Relaxed point defects in SiC (P3m1)

Each is one defect in a periodic cell, named by the atoms that it adds and removes. Nearby atoms may have rearranged, and its site needn't be the most stable one. Unless it was free, the lattice is the bulk crystal's, which may come from another functional.

One interstitial O atom (C126OSi126), loosely relaxed in r2SCAN:
253
Lattice="9.2364 0 0 4.6182 7.9989 0 0 0 35.2431" pbc="T T T"
Si 6.159 0.004 0.049
Si 1.54 2.664 0.016
Si 4.624 2.661 0.016
Si 7.702 7.994 0.012
Si 0.004 0.001 0.056
Si 7.701 2.686 0.067
Si 3.082 5.317 0.054
Si 6.178 5.318 0.064
Si 9.231 5.324 0.05
C 0.009 0.002 1.936
C 6.159 0.005 1.93
C 1.541 2.668 1.909
C 4.623 2.668 1.908
C 7.703 2.687 1.945
C 3.085 5.329 1.933
C 6.176 5.328 1.942
C 9.231 5.329 1.931
C 7.702 7.998 1.906
Si 3.084 1.78 2.534
Si 10.778 4.448 2.548
Si 9.242 7.112 2.547
Si 6.165 1.787 2.55
Si 9.243 1.784 2.554
Si 4.63 4.444 2.552
Si 7.706 4.45 2.579
Si 6.168 7.114 2.554
Si 12.32 7.114 2.552
C 3.089 1.787 4.43
C 6.167 1.79 4.441
C 9.248 1.789 4.444
C 4.631 4.451 4.442
C 10.785 4.452 4.438
C 6.17 7.12 4.444
C 9.245 7.121 4.438
C 12.325 7.119 4.442
C 7.707 4.454 4.46
Si 0.008 0.007 5.062
Si 3.088 0.009 5.06
Si 6.164 0.009 5.059
Si 1.549 2.674 5.061
Si 4.624 2.672 5.062
Si 7.705 2.674 5.068
Si 3.086 5.338 5.06
Si 6.165 5.341 5.07
Si 9.244 5.341 5.062
C 0.008 0.009 6.947
C 3.084 0.009 6.945
C 6.165 0.007 6.944
C 1.546 2.672 6.945
C 4.623 2.673 6.947
C 3.085 5.341 6.945
C 9.245 5.341 6.944
C 7.706 2.673 6.951
C 6.163 5.343 6.953
Si 1.545 0.895 7.572
Si 4.623 0.893 7.567
Si 7.701 0.893 7.57
Si 3.082 3.562 7.568
Si 6.162 3.56 7.568
Si 9.243 3.563 7.57
Si 4.62 6.228 7.57
Si 7.705 6.228 7.57
Si 10.78 6.227 7.569
C 1.541 0.893 9.457
C 4.62 0.893 9.452
C 7.701 0.893 9.454
C 3.081 3.559 9.453
C 6.16 3.559 9.453
C 9.239 3.558 9.455
C 4.621 6.226 9.455
C 7.698 6.226 9.455
C 10.779 6.226 9.454
Si 3.08 1.78 10.076
Si 6.158 1.779 10.074
Si 9.237 1.779 10.079
Si 4.618 4.446 10.075
Si 7.698 4.446 10.076
Si 10.776 4.446 10.074
Si 6.158 7.112 10.079
Si 9.237 7.112 10.074
Si 12.315 7.112 10.075
C 3.078 1.777 11.961
C 6.157 1.777 11.958
C 9.236 1.777 11.963
C 4.617 4.443 11.959
C 7.696 4.443 11.96
C 10.775 4.443 11.958
C 6.157 7.11 11.963
C 9.235 7.109 11.958
C 12.315 7.11 11.959
Si 1.538 2.664 12.589
Si 4.616 2.664 12.587
Si 7.694 2.664 12.588
Si 6.155 5.329 12.589
Si 9.234 5.33 12.587
Si 12.312 5.33 12.586
Si 7.695 7.996 12.589
Si 10.773 7.996 12.585
Si 13.852 7.996 12.589
C 1.536 2.661 14.479
C 4.615 2.661 14.476
C 7.694 2.662 14.478
C 3.075 5.328 14.475
C 6.154 5.328 14.478
C 9.233 5.328 14.477
C 4.615 7.994 14.478
C 7.693 7.994 14.479
C 10.772 7.994 14.475
Si 3.079 1.775 15.099
Si 6.157 1.774 15.097
Si 9.236 1.775 15.099
Si 4.617 4.441 15.097
Si 7.697 4.442 15.099
Si 10.775 4.442 15.098
Si 6.157 7.108 15.099
Si 9.237 7.108 15.098
Si 12.314 7.108 15.096
C 3.081 1.777 16.983
C 6.16 1.777 16.981
C 9.239 1.777 16.983
C 4.621 4.443 16.981
C 7.699 4.443 16.983
C 10.778 4.442 16.981
C 6.16 7.109 16.983
C 9.238 7.109 16.982
C 12.318 7.11 16.979
Si 1.544 0.89 17.606
Si 4.624 0.89 17.604
Si 7.701 0.89 17.604
Si 3.084 3.557 17.604
Si 6.162 3.556 17.605
Si 9.241 3.556 17.606
Si 4.622 6.222 17.604
Si 7.702 6.223 17.606
Si 10.782 6.223 17.602
C 1.548 0.893 19.491
C 4.627 0.893 19.489
C 7.706 0.893 19.488
C 3.088 3.559 19.489
C 6.166 3.559 19.49
C 9.245 3.559 19.49
C 4.626 6.226 19.489
C 7.705 6.225 19.491
C 10.785 6.226 19.486
Si 0.01 0.006 20.111
Si 3.09 0.007 20.11
Si 6.169 0.006 20.109
Si 1.551 2.673 20.111
Si 4.629 2.672 20.111
Si 7.708 2.671 20.11
Si 3.089 5.339 20.11
Si 6.166 5.339 20.11
Si 9.25 5.34 20.108
C 0.015 0.008 21.995
C 3.093 0.009 21.994
C 6.171 0.009 21.994
C 1.555 2.674 21.995
C 4.631 2.674 21.995
C 7.711 2.674 21.993
C 3.093 5.339 21.995
C 6.169 5.341 21.993
C 9.252 5.342 21.99
Si 3.095 1.787 22.628
Si 6.171 1.789 22.62
Si 9.255 1.789 22.62
Si 4.634 4.452 22.624
Si 7.714 4.458 22.61
Si 10.791 4.453 22.621
Si 6.176 7.121 22.621
Si 9.251 7.121 22.62
Si 12.331 7.119 22.619
C 3.096 1.788 24.524
C 6.175 1.792 24.511
C 9.256 1.793 24.509
C 4.638 4.454 24.516
C 7.716 4.463 24.488
C 10.791 4.453 24.513
C 6.179 7.121 24.51
C 9.251 7.121 24.51
C 12.334 7.121 24.51
Si 0.02 0.01 25.124
Si 3.094 0.007 25.147
Si 6.168 0.008 25.124
Si 1.553 2.675 25.147
Si 4.634 2.675 25.146
Si 7.713 2.694 25.111
Si 3.092 5.338 25.131
Si 6.182 5.339 25.125
Si 9.245 5.341 25.128
C 0.016 0.008 27.002
C 3.086 0.006 27.042
C 6.166 0.008 27.005
C 1.548 2.669 27.041
C 4.63 2.672 27.04
C 7.708 2.714 26.977
C 3.091 5.333 27.016
C 6.186 5.331 27.005
C 9.232 5.332 27.014
Si 7.705 0.948 27.554
Si 4.654 6.208 27.597
Si 10.761 6.212 27.604
Si 1.542 0.889 27.674
Si 4.627 0.889 27.666
Si 3.085 3.555 27.67
Si 6.169 3.561 27.66
Si 9.242 3.56 27.663
Si 7.704 6.225 27.67
C 7.691 0.97 29.374
C 4.64 6.192 29.465
C 10.767 6.208 29.499
C 1.531 0.879 29.576
C 4.624 0.88 29.563
C 3.079 3.548 29.567
C 6.161 3.559 29.561
C 9.24 3.555 29.564
C 7.696 6.219 29.569
Si 12.324 7.147 29.779
Si 3.077 1.764 30.204
Si 6.172 1.766 30.178
Si 9.21 1.764 30.189
Si 4.613 4.442 30.192
Si 7.699 4.438 30.204
Si 10.778 4.442 30.195
Si 6.135 7.096 30.2
Si 9.245 7.1 30.195
O 12.474 7.617 31.295
C 6.173 1.746 32.109
C 3.071 1.754 32.103
C 9.213 1.764 32.119
C 4.621 4.428 32.106
C 7.694 4.429 32.106
C 10.767 4.427 32.102
C 6.129 7.082 32.112
C 9.241 7.086 32.102
C 12.316 7.052 32.578
Si 1.521 0.874 32.737
Si 4.624 0.872 32.73
Si 3.076 3.538 32.731
Si 6.166 3.533 32.738
Si 9.232 3.54 32.743
Si 7.691 6.206 32.737
Si 10.723 6.166 32.831
Si 7.695 0.903 32.868
Si 4.665 6.156 32.871
C 1.534 0.879 34.634
C 4.624 0.881 34.625
C 3.08 3.549 34.628
C 6.163 3.551 34.641
C 9.234 3.555 34.643
C 7.698 6.21 34.638
C 7.698 0.93 34.737
C 4.647 6.191 34.73
C 10.762 6.202 34.702

One interstitial O atom (C126OSi126, charge -1, atomic moments summing to 0.7 μB), loosely relaxed in r2SCAN:
253
Lattice="9.2364 0 0 4.6182 7.9989 0 0 0 35.2431" pbc="T T T"
Si 0 0 -0.001
Si 3.079 -0.001 -0.001
Si 6.158 -0.001 -0.002
Si 1.539 2.666 -0.001
Si 4.618 2.666 -0.001
Si 7.697 2.666 -0.001
Si 3.079 5.333 -0.002
Si 6.157 5.332 -0.001
Si 9.236 5.332 -0.002
C 0.003 0.002 1.887
C 3.082 0.002 1.887
C 6.16 0.002 1.887
C 1.542 2.669 1.887
C 4.621 2.668 1.887
C 7.7 2.669 1.887
C 3.082 5.335 1.886
C 6.16 5.335 1.887
C 9.239 5.335 1.887
Si 3.084 1.782 2.517
Si 6.163 1.782 2.517
Si 9.241 1.782 2.517
Si 4.623 4.448 2.516
Si 7.702 4.448 2.516
Si 10.781 4.448 2.516
Si 6.163 7.115 2.516
Si 9.242 7.114 2.516
Si 12.32 7.114 2.516
C 3.087 1.785 4.409
C 6.166 1.785 4.409
C 9.245 1.785 4.409
C 4.627 4.451 4.409
C 7.706 4.451 4.409
C 10.784 4.451 4.409
C 6.166 7.118 4.409
C 9.245 7.118 4.409
C 12.324 7.118 4.408
Si 0.006 0.005 5.034
Si 3.085 0.005 5.034
Si 6.164 0.005 5.034
Si 1.545 2.671 5.034
Si 4.624 2.671 5.035
Si 7.703 2.671 5.035
Si 3.085 5.338 5.034
Si 6.164 5.338 5.034
Si 9.242 5.338 5.034
C 0.006 0.005 6.918
C 3.084 0.005 6.918
C 6.163 0.005 6.918
C 1.545 2.671 6.918
C 4.624 2.671 6.919
C 7.703 2.671 6.919
C 3.085 5.337 6.918
C 6.163 5.338 6.918
C 9.242 5.338 6.918
Si 1.543 0.892 7.548
Si 4.622 0.891 7.548
Si 7.701 0.891 7.549
Si 3.082 3.558 7.548
Si 6.161 3.558 7.548
Si 9.24 3.558 7.548
Si 4.621 6.224 7.548
Si 7.701 6.225 7.548
Si 10.78 6.224 7.548
C 1.542 0.89 9.431
C 4.62 0.89 9.431
C 7.699 0.89 9.431
C 3.081 3.556 9.431
C 6.159 3.556 9.43
C 9.238 3.556 9.43
C 4.62 6.223 9.431
C 7.698 6.223 9.43
C 10.778 6.223 9.43
Si 3.079 1.777 10.063
Si 6.157 1.777 10.062
Si 9.236 1.776 10.063
Si 4.617 4.444 10.062
Si 7.697 4.443 10.059
Si 10.776 4.444 10.061
Si 6.157 7.11 10.063
Si 9.236 7.11 10.062
Si 12.315 7.109 10.062
C 3.078 1.776 11.942
C 6.157 1.776 11.942
C 9.236 1.775 11.942
C 4.617 4.442 11.941
C 7.695 4.442 11.937
C 10.775 4.441 11.94
C 6.156 7.109 11.942
C 9.235 7.109 11.941
C 12.314 7.109 11.942
Si 1.537 2.663 12.581
Si 4.616 2.663 12.581
Si 7.695 2.664 12.578
Si 6.156 5.329 12.578
Si 9.232 5.328 12.575
Si 12.312 5.33 12.58
Si 7.694 7.996 12.581
Si 10.773 7.995 12.581
Si 13.851 7.995 12.583
C 1.537 2.661 14.465
C 4.618 2.663 14.465
C 7.697 2.665 14.46
C 6.158 5.33 14.46
C 9.23 5.326 14.453
C 12.311 5.329 14.465
C 4.615 7.994 14.469
C 7.694 7.995 14.465
C 10.772 7.993 14.465
Si 3.082 1.777 15.1
Si 6.164 1.778 15.094
Si 9.236 1.778 15.1
Si 4.623 4.446 15.095
Si 7.698 4.443 15.102
Si 10.769 4.444 15.093
Si 6.16 7.106 15.1
Si 9.235 7.101 15.094
Si 12.314 7.108 15.104
C 3.095 1.786 16.978
C 6.174 1.784 16.964
C 9.242 1.783 16.977
C 7.701 4.445 16.98
C 10.769 4.449 16.963
C 4.633 4.453 16.965
C 6.165 7.111 16.978
C 9.239 7.1 16.963
C 12.319 7.111 16.986
Si 1.553 0.896 17.597
Si 4.651 0.877 17.592
Si 7.707 0.895 17.619
Si 3.085 3.589 17.593
Si 6.164 3.559 17.622
Si 9.243 3.562 17.628
Si 4.628 6.227 17.62
Si 7.706 6.224 17.628
Si 10.777 6.221 17.616
C 4.723 0.842 19.419
C 3.088 3.668 19.42
C 1.49 0.865 19.453
C 7.721 0.895 19.507
C 6.158 3.555 19.503
C 9.247 3.557 19.511
C 4.635 6.239 19.508
C 7.703 6.233 19.511
C 10.78 6.224 19.504
Si 4.569 2.638 20.107
Si 7.701 2.679 20.132
Si 6.17 5.332 20.132
Si 9.241 5.337 20.137
Si 12.323 5.358 20.117
Si 10.803 7.993 20.118
Si 0.004 0.002 20.152
Si 3.128 0.049 20.18
Si 1.603 2.686 20.176
O 3.06 1.76 20.776
C 0.001 0.001 22.043
C 7.677 2.665 22.03
C 6.144 5.318 22.029
C 9.233 5.331 22.032
C 12.304 5.331 22.024
C 10.769 7.991 22.024
C 4.668 2.695 22.062
C 10.667 2.724 22.115
C 7.692 7.873 22.12
Si 3.029 1.748 22.58
Si 6.159 1.766 22.66
Si 9.206 1.79 22.681
Si 7.692 4.443 22.656
Si 4.608 4.452 22.66
Si 10.752 4.457 22.681
Si 6.153 7.078 22.682
Si 9.234 7.084 22.682
Si 12.313 7.11 22.656
C 3.075 1.777 24.545
C 6.158 1.774 24.563
C 9.226 1.774 24.579
C 4.614 4.448 24.563
C 7.698 4.447 24.563
C 10.777 4.458 24.579
C 6.147 7.106 24.58
C 9.248 7.107 24.579
C 12.316 7.113 24.561
Si 3.077 0.006 25.167
Si 1.543 2.664 25.167
Si 4.604 2.659 25.166
Si 7.691 2.665 25.183
Si 6.152 5.33 25.183
Si 9.237 5.334 25.189
Si 12.312 5.336 25.183
Si 10.777 7.996 25.183
Si 13.849 7.997 25.187
C 6.159 0 27.079
C 4.616 2.665 27.071
C 7.693 2.667 27.079
C 10.774 2.666 27.073
C 3.079 5.334 27.079
C 6.155 5.33 27.079
C 9.233 5.331 27.083
C 7.695 7.998 27.073
C 13.851 7.998 27.082
Si 1.536 0.887 27.691
Si 4.614 0.886 27.69
Si 7.694 0.887 27.697
Si 3.075 3.552 27.69
Si 6.151 3.551 27.693
Si 9.233 3.551 27.693
Si 4.615 6.219 27.697
Si 7.692 6.22 27.693
Si 10.773 6.219 27.695
C 1.536 0.886 29.588
C 4.614 0.886 29.587
C 7.693 0.886 29.591
C 3.075 3.551 29.587
C 6.152 3.551 29.588
C 9.232 3.551 29.589
C 4.614 6.217 29.59
C 7.692 6.218 29.589
C 10.771 6.218 29.589
Si 3.073 1.772 30.212
Si 6.151 1.772 30.212
Si 9.231 1.772 30.213
Si 4.611 4.438 30.212
Si 7.69 4.438 30.211
Si 10.769 4.438 30.211
Si 6.151 7.105 30.212
Si 9.23 7.105 30.211
Si 12.309 7.105 30.212
C 3.071 1.771 32.111
C 6.15 1.77 32.11
C 9.229 1.77 32.111
C 4.61 4.437 32.11
C 7.689 4.437 32.11
C 10.768 4.437 32.109
C 6.15 7.104 32.111
C 9.229 7.104 32.11
C 12.307 7.103 32.11
Si 1.535 0.885 32.729
Si 4.613 0.884 32.729
Si 7.692 0.884 32.729
Si 3.074 3.551 32.729
Si 6.152 3.55 32.728
Si 9.231 3.551 32.728
Si 4.613 6.217 32.728
Si 7.692 6.217 32.728
Si 10.771 6.217 32.728
C 1.537 0.886 34.62
C 4.615 0.886 34.62
C 7.694 0.887 34.619
C 3.076 3.553 34.619
C 6.155 3.553 34.619
C 9.233 3.553 34.619
C 4.616 6.219 34.619
C 7.694 6.219 34.619
C 10.773 6.219 34.618
